Relaxed point defects in LuTa3O9 (P21/m)

Each is one defect in a periodic cell, named by the atoms that it adds and removes. Nearby atoms may have rearranged, and its site needn't be the most stable one. Unless it was free, the lattice is the bulk crystal's, which may come from another functional.

Lu in place of one O atom (Lu9O71Ta24, charge +1), loosely relaxed in r2SCAN:
104
Lattice="5.854 -7.5553 6.1422 5.854 7.5553 6.1422 -6.8719 -7.5553 6.3187" pbc="T T T"
O 0.205 -0.1 1.955
O 1.247 -1.904 3.605
Ta 1.429 0.081 3.637
Ta 1.387 -3.864 3.68
O 3.339 -3.321 4.109
O 3.332 -0.435 4.079
O 3.361 4.225 4.106
O -3.035 -3.29 4.215
O -0.606 -3.987 4.269
O 1.764 1.934 4.275
O 1.387 -3.468 5.787
O 1.386 -0.316 5.773
Lu 3.058 -1.879 5.856
O 5.337 -1.87 5.853
O -1.015 -1.879 5.982
O 5.46 5.693 6.005
Ta 5.757 -7.435 6.053
Ta 5.779 3.703 6.07
Ta -0.492 -7.526 6.247
Ta -0.519 -3.754 6.258
Lu 2.29 -5.653 6.54
O 0.002 -5.649 6.48
Lu 2.303 1.921 6.517
O 3.933 -7.259 6.635
Lu -4.05 -5.672 6.604
O 3.97 -4.069 6.59
O 3.971 0.328 6.582
O 3.93 3.533 6.616
O -2.418 -7.239 6.659
O -2.403 -4.089 6.688
O -3.012 -9.445 8.059
O 5.937 -3.514 8.107
O 3.666 -1.866 8.12
O 5.948 -0.213 8.11
O 5.95 3.955 8.142
O 3.74 -9.418 8.163
O -0.437 -7.773 8.2
O 2.021 -4.219 8.248
O -0.421 -3.567 8.219
O -0.415 -0.201 8.197
O 2.02 0.484 8.221
O 2.01 -7.065 8.29
O 4.143 -5.654 8.703
O 4.124 1.918 8.696
Ta 3.923 -7.541 8.838
O -2.342 -5.697 8.825
Ta 3.973 -3.757 8.762
Ta 3.985 0.023 8.759
Ta 3.924 3.811 8.835
Ta -2.477 -7.615 8.854
Ta -2.433 -3.804 8.876
Ta 7.267 -3.783 9.695
Ta 0.931 0.047 9.744
Ta 7.265 -0.001 9.709
Ta 0.887 -11.312 9.81
Ta 0.873 -7.522 9.809
Ta 0.924 -3.772 9.786
O 7.142 -1.885 9.798
O 0.717 -9.422 9.862
O 0.8 -1.857 9.901
O 2.863 -3.35 10.308
O 9.236 -0.466 10.262
O 2.849 -0.368 10.302
O 2.807 -7.993 10.352
O 5.249 -7.355 10.381
O -1.068 -3.951 10.443
O 5.295 -3.976 10.37
O 5.293 0.222 10.37
O 7.605 1.85 10.436
O -1.088 -11.523 10.469
O -1.097 -7.306 10.468
O 1.17 -5.627 10.486
O 1.176 1.889 10.484
O 7.252 -3.456 11.931
Lu 2.691 -1.861 11.868
O 7.245 -0.308 11.93
O 0.885 -11.002 11.995
O 0.882 -7.845 12
O 0.892 -3.398 12.047
Lu 8.902 -1.89 11.993
Lu 2.54 -9.419 12.106
O 4.881 -1.876 12.103
O 0.888 -0.331 12.17
Ta -1.004 -11.293 12.445
Ta -1.012 -7.551 12.425
Ta 5.347 -7.543 12.371
Ta 5.364 -3.775 12.365
O 5.869 -5.658 12.615
O -0.492 -13.176 12.689
O -0.495 -5.669 12.706
O 3.453 -7.238 12.834
Lu 1.791 -5.643 12.751
O 3.474 -4.096 12.804
Lu 0.495 -1.878 13.914
O 3.146 -9.444 14.346
O 7.862 -4.212 14.423
O 5.4 -3.518 14.351
O 1.478 -11.796 14.471
O 1.508 -7.083 14.501
O 1.474 -4.154 14.486
Ta 3.428 -7.587 15.016
O 3.573 -5.654 14.981
Ta 3.423 -3.785 15.017
O 4.811 -7.349 16.572

Lu in place of one O atom (Lu9O71Ta24, charge +2, atomic moments summing to 0.8 μB), loosely relaxed in r2SCAN:
104
Lattice="5.854 -7.5553 6.1422 5.854 7.5553 6.1422 -6.8719 -7.5553 6.3187" pbc="T T T"
O 0.199 -0.146 1.961
O 1.271 -1.906 3.604
Ta 1.395 -3.868 3.688
Ta 1.422 0.083 3.658
O 3.352 -3.319 4.116
O 3.337 -0.421 4.089
O 3.355 4.237 4.098
O -3.028 -3.295 4.211
O 1.75 1.93 4.248
O -0.595 -3.988 4.261
O 1.389 -3.469 5.781
O 1.384 -0.313 5.769
Lu 3.058 -1.875 5.862
O 5.347 -1.871 5.861
O -1.017 -1.88 5.982
O 5.473 5.687 6.016
Ta -0.492 -7.524 6.247
Ta -0.522 -3.756 6.254
Lu 2.296 -5.656 6.54
O 0.004 -5.647 6.485
Lu 2.297 1.917 6.514
O 3.946 -7.259 6.624
Lu -4.047 -5.67 6.597
O 3.973 -4.068 6.591
O 3.973 0.325 6.583
O 3.933 3.524 6.598
O -2.416 -7.243 6.661
O -2.404 -4.087 6.683
O -2.985 -9.438 8.077
O 3.716 -9.42 8.147
O 5.94 -3.521 8.107
O 3.672 -1.866 8.128
O 5.952 -0.204 8.109
O 5.953 3.995 8.125
O -0.438 -7.776 8.207
O 2.018 -4.217 8.242
O -0.428 -3.561 8.22
O -0.422 -0.206 8.2
O 2.019 0.483 8.212
O 2.014 -7.065 8.288
O 4.142 -5.659 8.697
O 4.128 1.921 8.686
Ta 3.928 -7.55 8.833
O -2.377 -5.698 8.808
Ta 3.974 -3.763 8.764
Ta 3.987 0.026 8.759
Ta 3.932 3.815 8.83
Ta -2.46 -7.604 8.865
Ta -2.447 -3.793 8.868
Ta 7.26 -3.772 9.693
Ta 0.934 0.046 9.728
Ta 7.261 0 9.71
Ta 0.893 -11.314 9.807
Ta 0.883 -7.521 9.808
Ta 0.925 -3.771 9.772
O 7.129 -1.881 9.795
O 0.722 -9.423 9.869
O 0.791 -1.857 9.919
O 2.811 -7.996 10.35
O 2.852 -3.357 10.31
O 9.23 -0.469 10.259
O 2.842 -0.364 10.3
O 5.247 -7.353 10.384
O -1.083 -3.985 10.44
O 5.289 -3.973 10.371
O 5.29 0.224 10.372
O 7.603 1.855 10.431
O -1.085 -11.533 10.47
O -1.094 -7.3 10.47
O 1.169 -5.617 10.488
O 1.173 1.878 10.484
O 7.253 -3.464 11.923
Lu 2.701 -1.858 11.862
O 7.247 -0.301 11.928
O 0.886 -11.016 11.992
O 0.882 -7.834 12
Lu 8.892 -1.884 12.002
Lu 2.533 -9.423 12.095
O 0.866 -3.381 12.083
O 4.887 -1.875 12.103
O 0.88 -0.345 12.207
Ta -1.105 -14.989 12.364
Ta -1.005 -11.296 12.446
Ta -1.012 -7.556 12.428
Ta 5.334 -7.544 12.372
Ta -1.108 -3.869 12.364
Ta 5.364 -3.776 12.367
O 5.865 -5.66 12.616
O -0.493 -13.188 12.706
O -0.499 -5.659 12.719
Lu 1.791 -5.639 12.749
O 3.448 -7.237 12.835
O 3.47 -4.087 12.811
Lu 0.56 -1.881 13.918
O 3.144 -9.445 14.346
O 7.866 -4.214 14.419
O 5.401 -3.517 14.354
O 1.475 -11.79 14.467
O 1.508 -7.08 14.501
O 1.469 -4.146 14.498
Ta 3.418 -7.589 15.014
O 3.565 -5.652 14.978
Ta 3.435 -3.789 15.025
O 4.803 -7.337 16.58

Ta in place of one Lu atom (Lu15O144Ta49, charge +2), loosely relaxed in r2SCAN:
208
Lattice="1.0179 7.5553 -12.4609 -1.0179 7.5553 12.4609 12.7259 7.5553 -0.1765" pbc="T T T"
Ta 13.73 15.104 -12.624
Ta 3.791 9.443 -12.126
O 11.571 13.234 -10.661
O 7.43 11.525 -10.594
O 1.111 7.373 -10.466
O 3.548 8.147 -10.487
Ta 11.816 15.101 -9.953
O 5.69 9.444 -9.863
Ta 5.472 11.326 -9.89
Ta 8.782 11.326 -8.987
Ta 2.393 7.578 -8.898
O 8.608 13.222 -8.926
O 4.319 11.761 -8.397
O 10.707 11.8 -8.438
O 10.704 14.646 -8.431
O 13.145 15.301 -8.381
O 6.786 11.182 -8.308
O 2.665 9.444 -8.229
O 8.77 11.634 -6.774
O 8.757 14.805 -6.776
O 2.402 7.265 -6.702
O 2.401 11.622 -6.703
Lu 10.434 13.219 -6.67
Lu 4.068 13.207 -6.605
O 6.364 13.223 -6.56
O 12.739 13.222 -6.63
Ta 6.877 11.337 -6.317
Ta 0.517 3.779 -6.204
Ta 0.509 7.553 -6.212
Ta 0.509 11.334 -6.212
O 7.37 9.444 -6.09
O 1.007 9.444 -5.973
Lu 3.31 9.444 -5.957
Lu 9.676 9.444 -6.044
O 4.976 7.855 -5.874
O 4.976 11.033 -5.874
O 11.348 11.031 -5.938
O 11.343 15.415 -5.946
O 11.055 13.22 -4.404
O 4.674 5.667 -4.339
O 6.959 7.355 -4.334
O 9.407 8.013 -4.278
O 9.407 10.874 -4.278
O 6.958 11.532 -4.334
O 4.674 13.22 -4.339
O 6.956 14.903 -4.34
O 9.397 15.579 -4.288
O 0.602 3.978 -4.211
O 0.597 7.334 -4.23
O 3.023 8.019 -4.2
O 3.023 10.87 -4.199
O 0.597 11.554 -4.23
O 11.498 9.444 -3.808
O 11.508 16.999 -3.805
Ta 4.956 7.544 -3.665
O 5.128 9.444 -3.732
Ta 4.956 11.344 -3.665
Ta 11.335 11.339 -3.733
Ta 4.963 15.099 -3.66
Ta 11.317 15.101 -3.736
Ta 11.317 18.898 -3.736
Ta 8.283 7.563 -2.752
Ta 8.283 11.325 -2.752
Ta 8.276 15.128 -2.765
Ta 1.913 7.574 -2.661
Ta 1.913 11.315 -2.66
O 8.116 13.223 -2.663
Ta 1.951 3.779 -2.61
O 1.731 5.642 -2.518
O 1.73 13.246 -2.516
O 10.228 11.79 -2.194
O 10.192 14.654 -2.2
O 10.192 19.344 -2.2
O 3.865 4.283 -2.113
O 3.826 7.099 -2.128
O 6.276 7.731 -2.075
O 8.536 9.444 -2.072
O 12.704 11.033 -2.122
O 6.276 11.157 -2.075
O 3.826 11.788 -2.128
O 3.865 14.605 -2.113
O 6.278 15.322 -2.089
O 12.639 15.293 -2.148
O 8.544 16.999 -2.071
O 12.639 18.706 -2.148
O 2.158 9.444 -1.994
O 8.256 7.247 -0.533
O 8.255 11.641 -0.533
Lu 9.917 13.227 -0.457
O 8.221 14.811 -0.531
O 8.221 19.187 -0.531
Lu 9.917 20.771 -0.458
O 1.955 3.998 -0.387
Lu 3.539 5.7 -0.37
O 1.893 7.265 -0.446
O 1.893 11.622 -0.445
Lu 3.537 13.187 -0.369
O 12.26 13.196 -0.416
O 1.956 14.893 -0.386
O 12.26 20.802 -0.416
O 5.818 5.639 -0.32
O 5.817 13.248 -0.32
Ta 12.713 11.337 -0.163
Ta 6.355 7.544 -0.094
Ta 6.355 11.342 -0.093
Ta 6.35 15.127 -0.114
Ta 0 7.564 0.014
Ta 0 11.321 0.014
O 6.835 9.444 0.138
O 0.495 9.443 0.249
Lu 9.139 9.445 0.19
O 6.876 16.999 0.157
Lu 9.166 16.999 0.197
O 4.394 3.261 0.335
O 10.861 7.914 0.269
Lu 2.804 9.444 0.291
O 10.86 10.975 0.269
O 10.83 15.396 0.272
O 4.394 15.625 0.336
O 10.83 18.602 0.272
O 0.714 1.889 0.351
O 4.46 7.851 0.361
O 4.46 11.037 0.361
O 10.554 13.21 1.8
O 4.148 5.637 1.868
O 6.438 7.349 1.888
O 8.889 8.019 1.945
O 8.889 10.869 1.945
O 6.438 11.538 1.888
O 4.148 13.251 1.868
O 6.412 14.918 1.867
O 8.883 15.564 1.941
O 8.882 18.435 1.941
O 2.53 3.185 1.974
O 0.093 3.96 1.995
O 0.08 7.353 1.991
O 2.515 8.018 2.039
O 2.515 10.87 2.039
O 0.08 11.535 1.991
O 10.992 9.444 2.428
O 10.98 16.999 2.407
O 4.61 9.444 2.496
Ta 10.798 11.342 2.508
Ta 10.81 15.098 2.497
Ta 10.809 18.901 2.497
Ta 4.44 7.538 2.564
Ta 4.44 11.349 2.564
Ta 4.454 15.117 2.571
Ta 7.759 7.566 3.479
Ta 7.759 11.322 3.479
O 7.59 13.222 3.536
Ta 7.764 15.118 3.474
Ta 1.375 3.755 3.563
O 1.228 5.656 3.638
Ta 1.404 7.564 3.58
Ta 1.404 11.323 3.58
O 1.228 13.232 3.637
O 9.686 11.797 4.03
O 9.689 14.644 4.023
O 3.33 7.07 4.099
O 5.762 7.751 4.148
O 5.762 11.137 4.148
O 12.127 11.142 4.08
O 3.33 11.818 4.1
O 3.301 14.681 4.064
O 12.134 15.302 4.085
O 8.02 16.999 4.147
O 12.134 18.697 4.085
O 8.03 9.444 4.151
O 5.768 15.261 4.153
O 1.677 9.444 4.252
O 7.74 11.638 5.685
O 7.752 14.809 5.687
O 1.393 7.247 5.793
O 1.393 11.64 5.793
Lu 9.416 13.224 5.791
O 11.721 13.221 5.83
Lu 3.05 13.236 5.857
O 5.346 13.22 5.901
Ta 5.843 7.556 6.133
Ta 5.843 11.332 6.134
Ta 5.859 15.106 6.144
Ta -0.5 7.553 6.257
O 6.345 9.444 6.378
Lu 8.652 9.444 6.411
O -0.002 9.444 6.488
Lu 2.294 9.444 6.516
O 10.325 11.028 6.515
O 10.331 15.412 6.523
O 3.946 7.851 6.603
O 3.947 11.037 6.603
O 5.938 11.54 8.12
O 10.037 13.223 8.057
O -0.416 7.353 8.25
O 8.379 10.864 8.173
O 2.003 8.063 8.322
O 2.003 10.825 8.322
O 4.127 9.444 8.716
Ta 10.318 15.104 8.728
Ta 3.945 11.344 8.801
Ta 7.258 11.315 9.696
O 7.098 13.22 9.798
Ta 0.934 7.554 9.851
O 9.211 14.653 10.266
O 11.687 15.41 10.339
O 5.26 11.121 10.372
O 1.415 9.444 10.762
Ta 5.332 11.314 12.347
